Relaxed structures from a DFT study of the gas-phase reaction CoCp(CO) + Si(NH2)(OSiH3)3 → CoH(NHSi(OSiH3)3)Cp(CO); second reactant: a molecular model of an amino group on oxide, surface modeled: silicon oxynitride

They can include metastable forms and fragments. Learned potentials proposed many of the starting structures.

A free molecule (6 C, 1 Co, 16 H, 1 N, 4 O and 4 Si atoms, singlet), relaxed in ωB97X-D3(BJ):
32
pbc="F F F"
Co -0.566 0.746 -1.783
C 0.553 1.641 -3.266
H 0.336 1.577 -4.331
C 0.077 2.645 -2.368
H -0.595 3.463 -2.622
C 0.571 2.341 -1.075
H 0.334 2.865 -0.152
C 1.412 1.18 -1.176
H 1.932 0.696 -0.351
C 1.407 0.758 -2.522
H 1.918 -0.119 -2.919
C -1.2 -0.748 -2.477
O -1.665 -1.699 -2.887
H -1.884 1.242 -2.102
N -1.33 0.173 -0.121
H -2.297 0.432 0.002
Si -0.453 -0.124 1.265
O -1.419 -0.664 2.472
Si -2.104 -2.095 2.864
H -3.233 -2.408 1.949
H -1.104 -3.193 2.778
H -2.614 -2.007 4.255
O 0.375 1.154 1.884
Si 1.67 1.216 2.885
H 1.701 2.556 3.523
H 2.926 1.031 2.107
H 1.596 0.167 3.934
O 0.72 -1.253 0.989
Si 0.722 -2.584 0.036
H -0.649 -3.126 -0.143
H 1.588 -3.614 0.66
H 1.275 -2.249 -1.305

The reactants' complex (6 C, 1 Co, 16 H, 1 N, 4 O and 4 Si atoms, triplet), relaxed in ωB97X-D3(BJ):
32
pbc="F F F"
Co -0.084 0.911 1.688
C -1.34 0.615 3.566
H -2.189 1.247 3.825
C -1.393 -0.583 2.799
H -2.293 -1.045 2.396
C -0.066 -1.093 2.689
H 0.222 -2.014 2.181
C 0.806 -0.207 3.38
H 1.882 -0.335 3.514
C 0.018 0.863 3.904
H 0.385 1.697 4.504
C -1.245 1.931 0.734
O -2.094 2.51 0.226
N 1.654 0.697 0.336
H 2.286 0.066 0.815
H 2.095 1.608 0.268
Si 1.044 0.123 -1.183
O 2.267 -0.425 -2.106
Si 2.285 -1.524 -3.335
H 1.041 -1.397 -4.138
H 3.464 -1.241 -4.186
H 2.378 -2.901 -2.788
O 0.033 -1.115 -0.968
Si -1.522 -1.615 -0.765
H -1.567 -2.602 0.337
H -2.426 -0.477 -0.484
H -1.944 -2.273 -2.028
O 0.334 1.396 -1.884
Si -0.767 1.725 -3.062
H -1.861 0.722 -3.011
H -0.103 1.653 -4.388
H -1.301 3.085 -2.835
